Relaxed surfaces of AgCu2SbS4 (I-42m)

Miller indices refer to the conventional cell with roughly a = 5.6 Å, c = 10.9 Å. A slab's termination, or an adsorbate's site, needn't be the most stable one. Unless it was free, the lattice is the bulk crystal's, which may come from another functional.

A (102) slab (6 Ag, 12 Cu, 24 S and 6 Sb atoms), relaxed in r2SCAN+rVV10:
48
Lattice="5.5514 0 0 0 15.3907 0 0 0 24.3105" pbc="T T F"
S 1.181 5.801 7.071
Sb 5.247 7.736 7.128
S 1.5 2.274 7.291
S 1.393 9.474 7.416
S 1.318 13.265 7.427
Ag 0.506 0.194 7.83
Cu 0.252 3.979 7.903
Cu 0.352 11.325 8.013
Cu 2.622 1.832 9.14
Ag 2.619 5.812 9.083
S 4.013 11.22 9.118
S 4.089 3.633 9.25
Cu 2.72 9.298 9.229
S 4.068 0.04 9.347
Sb 2.788 13.335 9.279
S 4.264 7.67 9.396
S 1.337 1.688 11.094
S 1.408 9.317 11.113
Ag 5.535 11.429 11.112
Sb 5.537 3.691 11.206
Cu 0.043 7.501 11.216
Cu 5.477 15.246 11.155
S 1.382 5.668 11.317
S 1.416 13.485 11.29
S 4.158 7.406 12.993
S 4.192 14.98 13.02
Cu 2.819 5.573 13.095
Sb 2.761 9.383 13.105
Ag 2.76 1.645 13.199
S 4.184 3.757 13.197
S 4.113 11.386 13.216
Cu 2.701 13.218 13.155
S 1.488 5.405 14.915
S 1.293 13.034 14.963
Sb 0.013 15.129 15.032
Cu 5.495 3.776 15.081
S 1.313 9.441 15.061
S 1.237 1.854 15.193
Ag 5.395 7.263 15.227
Cu 5.398 11.242 15.17
Cu 3.128 1.749 16.298
Cu 3.028 9.096 16.407
Ag 3.282 12.88 16.481
S 4.169 3.6 16.895
S 4.094 15.2 16.884
S 4.276 10.8 17.02
Sb 2.471 5.338 17.182
S 3.956 7.273 17.239

A (101) slab (6 Ag, 12 Cu, 24 S and 6 Sb atoms), relaxed in r2SCAN+rVV10:
48
Lattice="5.5514 0 0 0 12.0175 0 0 0 29.1708" pbc="T T F"
S 4.161 4.238 7.792
S 1.599 9.932 7.842
Ag 0.056 11.664 8.16
Cu 2.927 2.953 9.022
S 1.486 6.553 9.027
S 3.845 0.872 9.094
Cu 0.385 8.476 9.09
Sb 5.493 4.84 9.6
Sb 2.835 10.734 9.751
S 4.098 8.678 10.23
S 1.139 2.846 10.268
Cu 5.369 1.038 10.829
Cu 2.698 6.978 10.897
S 1.363 11.511 11.526
S 4.259 5.479 11.573
Ag 2.819 3.492 12.035
Ag 0.036 9.464 12.106
S 4.147 1.442 12.734
S 1.438 7.473 12.749
Cu 0.029 5.803 13.398
Cu 2.679 11.817 13.369
S 4.069 10.119 14.038
S 1.37 4.091 14.057
Sb 0.011 2.163 14.56
Sb 2.787 8.17 14.611
S 1.294 0.214 15.133
S 4.146 6.242 15.114
Cu 2.805 4.529 15.772
Cu 5.455 10.533 15.802
S 4.214 2.86 16.422
S 1.371 8.891 16.437
Ag 2.812 0.869 17.065
Ag 0.043 6.841 17.136
S 1.484 4.854 17.598
S 4.138 10.839 17.645
Cu 5.473 3.355 18.274
Cu 2.593 9.295 18.342
S 1.322 1.655 18.941
S 3.914 7.487 18.903
Sb 0.059 11.616 19.42
Sb 2.717 5.493 19.571
Cu 3.161 1.857 20.081
S 4.262 3.78 20.144
Cu 0.151 7.38 20.148
S 1.069 9.46 20.077
Ag 2.832 10.686 21.011
S 4.375 0.401 21.329
S 1.385 6.095 21.379

A (112) slab (4 Ag, 8 Cu, 16 S and 4 Sb atoms), relaxed in r2SCAN+rVV10 with the first 16 atoms held:
32
Lattice="6.6189 0 0 0 7.8509 0 0 0 24.7665" pbc="T T F"
Sb 4.291 0 10.361
Cu 0.981 1.963 10.361
Ag 4.291 3.925 10.361
Cu 0.981 5.888 10.361
S 1.968 0 10.999
S 1.884 3.925 11.113
S 5.492 1.892 11.245
S 5.492 5.959 11.245
Ag 1.963 0 13.521
Cu 5.272 1.963 13.521
Sb 1.963 3.925 13.521
Cu 5.272 5.888 13.521
S 6.258 3.925 14.16
S 6.175 0 14.274
S 3.164 2.033 14.406
S 3.164 5.817 14.406
Sb 0.202 3.925 6.798
S 4.537 3.925 7.74
Ag 0.097 0 7.776
Cu 3.412 2.055 7.808
Cu 3.412 5.796 7.808
S 4.254 0 7.899
S 1.221 2.12 8.085
S 1.221 5.731 8.085
Sb 6.256 0 16.695
Cu 2.996 1.998 16.743
Cu 2.996 5.853 16.743
Ag 6.021 3.925 16.785
S 3.938 0 17.369
S 0.805 1.92 17.434
S 0.805 5.931 17.434
S 3.727 3.925 17.501

A (110) slab (3 Ag, 6 Cu, 12 S and 3 Sb atoms), relaxed in r2SCAN+rVV10 with the first 8 atoms held:
24
Lattice="6.6189 0 0 -1.9627 6.3212 0 0 0 24.2843" pbc="T T F"
Sb 0 0 11.125
S 2.323 0.639 11.125
Ag 2.328 3.161 11.125
S 4.735 3.913 11.125
S 5.418 0.885 13.017
Cu 3.309 0 13.088
Cu -0.981 3.161 13.088
S 1.127 4.045 13.159
Sb 2.253 3.216 6.951
S 2.48 0.815 7.198
S 4.614 3.711 7.198
Ag -1.635 6.079 7.666
Cu -0.952 3.184 9.115
S 1.197 3.993 9.074
Cu 1.333 6.286 9.115
S 5.37 0.92 9.246
S 2.223 0.725 14.967
Sb 2.338 3.153 15.047
S 4.623 3.983 14.967
Ag 6.32 0.22 15.415
Cu -0.738 2.922 16.48
Cu 1.646 6.159 16.48
S 1.154 4.025 16.93
S 5.09 1.126 17.349

A (213) slab (6 Ag, 12 Cu, 24 S and 6 Sb atoms), relaxed in r2SCAN+rVV10 with the first 18 atoms held:
48
Lattice="6.6189 0 0 2.3281 12.1931 0 0 0 26.4289" pbc="T T F"
S 5.492 0.779 11.089
Cu 0.981 4.868 11.27
S 1.884 2.777 11.488
Sb 4.291 6.763 11.779
S 5.492 4.707 12.143
Cu 7.6 8.659 12.288
S 1.968 6.598 12.396
Ag 4.291 10.555 12.796
S 5.492 8.361 13.124
Cu 5.272 0.257 13.305
S 8.503 10.36 13.523
Sb 1.963 2.153 13.814
S 3.164 0.096 14.178
Cu 5.272 4.048 14.323
S 6.258 1.987 14.431
Ag 1.963 5.944 14.831
S 3.164 3.751 15.159
Cu 5.272 7.84 15.34
Sb 6.858 3.779 7.294
S 6.773 12.062 7.443
Cu 3.35 1.759 7.871
S 1.13 1.663 7.993
S 4.469 3.67 8.086
Cu 3.409 5.444 8.78
S 1.211 5.248 9.029
Ag 6.641 7.329 9.205
S 4.184 7.441 9.418
Sb 6.637 11.438 9.653
Cu 3.335 9.453 9.892
S 7.76 9.319 10.085
Cu 0.907 1.204 10.177
S 4.318 11.331 10.38
Ag 4.328 3.026 10.543
S 6.158 5.74 15.579
Sb 1.967 9.788 15.861
S 3.184 7.677 16.22
S 6.163 9.738 16.339
Cu 5.221 11.838 16.452
Ag 5.905 1.215 16.893
S 3.115 11.393 17.145
Cu 2.944 3.144 17.416
S 3.7 1.119 17.822
Sb 6.198 4.911 17.871
Cu 2.643 6.452 17.95
S 0.78 2.911 18.079
Ag 6.568 8.268 18.115
S 3.934 4.802 18.647
S 7.433 6.43 19.283

A (111) slab (6 Ag, 12 Cu, 24 S and 6 Sb atoms), relaxed in r2SCAN+rVV10 with the first 19 atoms held:
48
Lattice="7.8509 0 0 -3.9254 11.3583 0 0 0 25.0015" pbc="T T F"
S 3.925 2.898 10.434
Ag 0 10.002 10.884
Sb 3.925 10.002 10.884
S 1.892 0.043 11.399
S 5.959 0.043 11.399
Cu -1.963 6.823 11.804
Cu 1.963 6.823 11.804
S 3.925 7.948 12.143
S 0 7.899 12.276
Ag 0 3.644 12.725
Sb 3.925 3.644 12.725
S 2.033 5.044 13.241
S 5.817 5.044 13.241
Cu 1.963 0.465 13.646
Cu 5.888 0.465 13.646
S 3.925 1.59 13.985
S 0 1.542 14.118
Sb 0 8.645 14.567
Ag 3.925 8.645 14.567
Sb 3.925 0.232 6.881
S 2.125 1.61 7.708
S 5.726 1.61 7.708
Ag 0 0.415 7.832
S 0 9.538 8.345
S 3.925 9.343 8.541
Sb 0 4.955 8.683
Cu -1.87 8.456 8.719
Cu 1.87 8.456 8.719
Ag 3.925 5.199 9.551
S -1.806 6.398 9.558
S 1.806 6.398 9.558
Cu 1.932 1.859 9.945
Cu 5.919 1.859 9.945
S 0 3.099 10.299
S -1.94 10.055 15.033
S 1.94 10.055 15.033
Cu 2.027 5.609 15.485
Cu 5.824 5.609 15.485
S 3.925 6.614 15.944
S 0 6.655 15.878
Sb 0 2.46 16.365
Ag 3.925 2.031 16.639
S 1.96 3.694 16.769
S 5.891 3.694 16.769
Cu -1.904 11.108 16.989
Cu 1.904 11.108 16.989
S 0 0.408 17.632
S 0 11.273 17.929

A (001) slab (3 Ag, 6 Cu, 12 S and 3 Sb atoms), relaxed in r2SCAN+rVV10:
24
Lattice="5.5514 0 0 0 5.5514 0 0 0 30.3876" pbc="T T F"
S 1.587 1.37 8.335
Cu 0 2.776 8.303
S 3.965 4.181 8.335
Ag 0 0 9.785
Sb 2.776 2.776 9.867
S 4.121 1.429 11.351
S 1.43 4.122 11.351
Cu 2.776 0 12.528
Cu 0 2.776 12.522
S 1.338 1.339 13.704
S 4.214 4.213 13.704
Sb 0 0 15.194
Ag 2.776 2.776 15.194
S 4.214 1.339 16.684
S 1.338 4.213 16.684
Cu 2.776 0 17.86
Cu 0 2.776 17.866
S 1.43 1.429 19.037
S 4.121 4.122 19.037
Sb 2.776 2.776 20.52
Ag 0 0 20.602
S 3.965 1.37 22.052
Cu 0 2.776 22.085
S 1.587 4.181 22.052

A (215) slab (7 Ag, 14 Cu, 28 S and 7 Sb atoms), relaxed in r2SCAN+rVV10 with the first 21 atoms held:
56
Lattice="10.2687 0 0 -2.7657 9.8892 0 0 0 25.3543" pbc="T T F"
Ag 4.266 1.438 10.839
S 0.051 5.499 10.772
S 1.937 2.397 10.964
Cu 3.634 8.15 11.243
Sb 5.767 4.974 11.648
S 1.497 8.908 11.552
S 3.546 5.908 11.685
Cu 7.9 1.797 12.052
S 5.818 2.682 12.39
Ag 7.267 8.51 12.456
S 4.939 9.469 12.581
Cu -0.868 5.333 12.861
S 7.264 6.091 13.169
Sb 1.265 2.157 13.265
S 9.313 3.09 13.302
Cu 0.633 8.869 13.669
S -1.45 9.754 14.007
Ag 2.766 5.693 14.074
S 0.437 6.652 14.198
Cu 4.899 2.516 14.478
S 2.763 3.273 14.786
S 1.82 2.151 7.637
S 0.608 8.222 7.802
Cu 3.295 0.567 8.011
Sb 7.433 0.592 8.059
S 2.788 4.087 8.191
Ag 2.556 6.626 8.303
S 5.251 1.622 8.466
Cu 4.911 3.829 8.657
S 4.373 8.237 9.075
S 6.467 5.26 9.298
Cu 0.737 1.244 9.382
Cu 6.435 7.522 9.467
Ag 8.617 4.034 9.755
S 8.751 1.611 9.873
Sb -0.067 7.828 10.043
S -2.256 8.91 10.043
Cu 2.226 4.613 10.327
S 4.842 0.264 14.904
Sb 4.346 9.264 14.916
Cu 6.561 6.041 15.368
S 4.454 6.918 15.488
Ag 8.48 2.864 15.768
S 6.142 3.841 15.881
Cu -2.229 9.601 16.233
S 8.604 0.427 16.391
Sb -0.21 6.368 16.519
S 7.879 7.331 16.655
Ag 3.496 0.018 16.987
Cu 2.052 3.2 17.062
Cu 3.071 6.465 17.104
S -0.104 4.1 17.178
S 1.494 1.113 17.658
Sb 4.781 2.909 17.667
S 1.314 7.592 17.863
S 3.288 4.636 18.32

A (305) slab (8 Ag, 16 Cu, 32 S and 8 Sb atoms), relaxed in r2SCAN+rVV10 with the first 23 atoms held:
64
Lattice="5.5514 0 0 -2.7757 21.1711 0 0 0 25.4713" pbc="T T F"
S 1.338 2.021 10.726
Sb 0 4.024 10.694
Cu 0 0.193 11.043
S -1.338 19.601 11.284
Ag 2.776 17.532 11.392
S -1.338 15.463 11.5
Cu 2.776 13.7 11.742
S 4.114 7.865 12.123
Sb 2.776 9.868 12.091
S -1.438 11.872 12.059
Cu 2.776 6.037 12.44
S 4.214 4.274 12.682
Ag 2.776 2.205 12.79
S 4.214 0.136 12.897
Cu 0 19.544 13.139
S 1.338 13.709 13.521
Sb 0 15.712 13.488
S 1.338 17.716 13.456
Cu 0 11.881 13.838
S 1.438 10.118 14.079
Ag 0 8.049 14.187
S 1.438 5.98 14.295
Cu 0 4.217 14.536
S -1.107 18.69 7.401
Sb 2.49 13.287 7.684
S -1.322 15.016 7.756
S 3.929 11.311 7.894
Ag -2.619 20.363 8.021
S -0.933 7.963 8.084
Cu 3.245 16.945 8.254
S 4.232 3.973 8.715
Cu 3.147 9.385 8.779
Ag 3.157 6.34 9.046
S 4.019 0.25 9.241
S 1.377 16.96 9.372
Sb 0.17 19.139 9.405
Cu 3.106 2.27 9.474
Cu -0.047 15.163 9.613
Ag -0.176 11.712 9.833
S 1.491 13.557 9.925
S 1.382 9.616 10.131
Cu -0.146 7.847 10.16
S 1.298 6.068 10.646
S 1.321 2.422 14.825
Sb 0.031 0.356 14.898
S -1.458 19.468 14.971
S -1.453 15.901 15.426
Cu 2.651 17.717 15.423
S -1.317 11.888 15.656
Ag 2.597 13.767 15.744
Cu 3.176 2.479 15.996
Cu 2.742 10.223 15.969
S 4.05 8.335 16.212
Sb 2.776 6.232 16.316
S 4.255 4.334 16.439
Ag 0.504 19.446 16.539
S 4.153 0.613 16.761
Cu 0.274 15.726 16.8
S 1.541 17.447 17.309
Cu 0.396 8.297 17.363
S 1.357 10.254 17.737
S 1.187 13.961 17.763
Sb -0.309 12.034 17.905
S 1.293 6.41 18.084

A (323) slab (8 Ag, 16 Cu, 32 S and 8 Sb atoms), relaxed in r2SCAN+rVV10 with the first 24 atoms held:
64
Lattice="10.2687 0 0 -4.0308 11.3213 0 0 0 25.5759" pbc="T T F"
Cu 0.868 6.901 10.732
S -0.051 4.814 10.909
Ag -2.766 8.116 11.085
S 6.723 5.728 11.312
Cu 3.869 9.33 11.438
S 3.004 7.213 11.488
Sb 0.235 10.545 11.791
S -0.437 8.245 12.044
Cu 0.633 0.439 12.145
S 5.951 9.673 12.321
Ag 7.267 1.654 12.498
S 2.456 10.588 12.725
S 2.769 0.751 12.9
Cu 3.634 2.868 12.851
Sb 0 4.083 13.204
S 9.596 1.783 13.457
Cu 6.635 5.298 13.557
S 5.716 3.211 13.734
Ag 3.001 6.513 13.91
S 2.221 4.125 14.138
S -1.497 5.611 14.313
Cu -0.633 7.728 14.264
Sb 6.002 8.942 14.617
S 5.33 6.643 14.87
Sb -1.116 7.399 7.211
S 0.504 4.296 7.293
S -1.449 4.965 7.817
Cu 2.056 5.739 7.995
S 4.289 6.171 8.033
Cu 5.321 8.117 8.438
S -2.772 8.658 8.545
Sb 8.883 0.902 8.599
S 0.885 7.588 8.557
Ag 1.892 9.804 8.837
S 4.237 9.918 9.243
Cu -2.08 10.648 9.223
Ag 1.527 3.351 9.392
S 4.116 0.012 9.458
S 0.669 0.995 9.928
Cu 5.228 1.926 9.936
S 7.396 2.306 10.014
Cu 8.17 4.517 9.978
Sb 4.487 5.666 10.374
S 3.706 3.389 10.619
Cu 2.329 10.092 15.023
S 1.448 7.993 15.234
S -1.97 9.148 15.433
Ag 2.671 0.391 15.479
S 4.5 10.605 15.642
Cu 9.414 1.421 15.754
Sb 5.72 2.459 16.037
S 5.059 0.19 16.221
Cu 2.107 3.482 16.383
S 1.068 1.601 16.779
S 7.895 2.616 16.919
Ag -1.767 5.108 16.918
Cu -2.503 7.788 16.999
S 4.202 3.932 17.17
Cu 5.156 6.009 17.16
Ag 4.183 9.046 17.386
S 0.688 4.891 17.465
Sb 1.249 7.205 17.607
S 6.995 6.39 18.364
S 3.537 7.055 18.44

A (314) slab (8 Ag, 16 Cu, 32 S and 8 Sb atoms), relaxed in r2SCAN+rVV10 with the first 28 atoms held:
64
Lattice="6.6189 0 0 -1.9627 16.9264 0 0 0 26.9569" pbc="T T F"
S 5.492 0.244 10.961
S 1.201 8.839 11.014
S 4.296 10.686 11.492
S 1.884 2.18 11.598
Cu 0.981 4.282 11.633
Cu 3.309 12.745 11.633
Sb 4.291 6.103 12.366
S 1.201 12.349 12.427
Ag 0 14.566 12.366
S 5.492 4.017 12.48
S 1.968 5.864 12.958
Cu 0.981 7.923 13.099
S 4.212 14.285 13.064
Cu 3.309 16.386 13.099
Sb 1.963 1.281 13.832
Ag 4.291 9.744 13.832
S 5.492 7.527 13.893
S 1.201 16.122 13.946
S 6.258 1.042 14.424
S 1.884 9.463 14.53
Cu 5.272 3.102 14.565
Cu 0.981 11.565 14.565
Ag 1.963 4.922 15.298
Sb 4.291 13.385 15.298
S 3.164 2.706 15.359
S -1.127 11.3 15.412
S 1.968 13.147 15.89
S -0.444 4.641 15.996
S 2.534 16.634 7.292
Sb 0.246 3.631 7.552
Cu 3.373 1.507 7.89
S 1.153 1.457 8.011
S 4.471 3.405 8.303
S 0.102 11.932 8.74
Cu 3.405 5.059 9.222
S 1.205 4.905 9.446
Cu -0.995 13.75 9.448
Sb 2.394 15.687 9.397
S 3.431 13.532 9.483
Ag 0.079 6.986 9.904
Cu 0.935 0.729 10.121
S 4.228 6.957 10.064
S 0.037 15.595 10.062
Ag 4.331 2.52 10.687
Cu 3.376 8.884 10.723
Sb 0.018 10.978 10.826
Cu 5.382 6.759 16.079
Cu 0.927 15.275 16.09
Sb 1.986 8.396 16.72
S -1.156 14.766 16.795
Ag 4.029 16.878 16.761
S 3.3 6.329 16.902
Cu 4.728 10.146 17.113
S -0.382 8.472 17.364
Cu 3.06 1.692 17.478
Ag 2.372 11.627 17.609
S 1.811 16.555 17.62
S 0.887 1.465 18.107
Sb -0.343 3.458 18.145
Cu 2.739 4.929 18.468
S 3.117 9.605 18.526
S 4.025 3.199 18.927
Ag 0.008 6.729 18.879
S 0.899 4.761 19.77

A (213) slab (6 Ag, 12 Cu, 24 S and 6 Sb atoms), relaxed in r2SCAN+rVV10 with the first 19 atoms held:
48
Lattice="6.6189 0 0 2.3281 12.1931 0 0 0 26.9376" pbc="T T F"
Ag 4.291 2.972 11.27
S 5.492 0.779 11.597
Cu 0.981 4.868 11.779
S 1.884 2.777 11.997
Sb 4.291 6.763 12.288
S 5.492 4.707 12.652
Cu 7.6 8.659 12.796
S 1.968 6.598 12.904
Ag 4.291 10.555 13.305
S 5.492 8.361 13.633
Cu 5.272 0.257 13.814
S 8.503 10.36 14.032
Sb 1.963 2.153 14.323
S 3.164 0.096 14.687
Cu 5.272 4.048 14.831
S 6.258 1.987 14.939
Ag 1.963 5.944 15.34
S 3.164 3.751 15.668
Cu 5.272 7.84 15.849
Sb 6.926 3.941 7.8
S 6.465 11.724 7.883
Ag 6.296 0.452 8.025
Cu 3.713 1.694 8.272
S 1.453 1.887 8.536
S 4.64 3.635 8.714
Cu 3.493 5.41 9.262
S 1.299 5.304 9.544
Ag 6.605 7.298 9.686
S 4.18 7.452 9.885
Sb 6.552 11.367 10.282
Cu 3.285 9.432 10.374
S 7.726 9.279 10.596
Cu 0.869 1.227 10.664
S 4.215 11.327 10.88
S 6.159 5.75 16.016
Sb 1.891 9.784 16.399
S 3.175 7.72 16.673
Cu 5.275 11.626 16.938
S 6.21 9.556 17.032
Ag 5.934 1.324 17.496
S 3.083 11.422 17.595
Cu 2.978 3.122 17.933
S 3.662 1.059 18.216
Sb 6.245 5.09 18.358
Cu 2.622 6.475 18.421
S 0.785 3.03 18.599
S 3.945 4.841 19.062
S 7.331 6.808 19.469
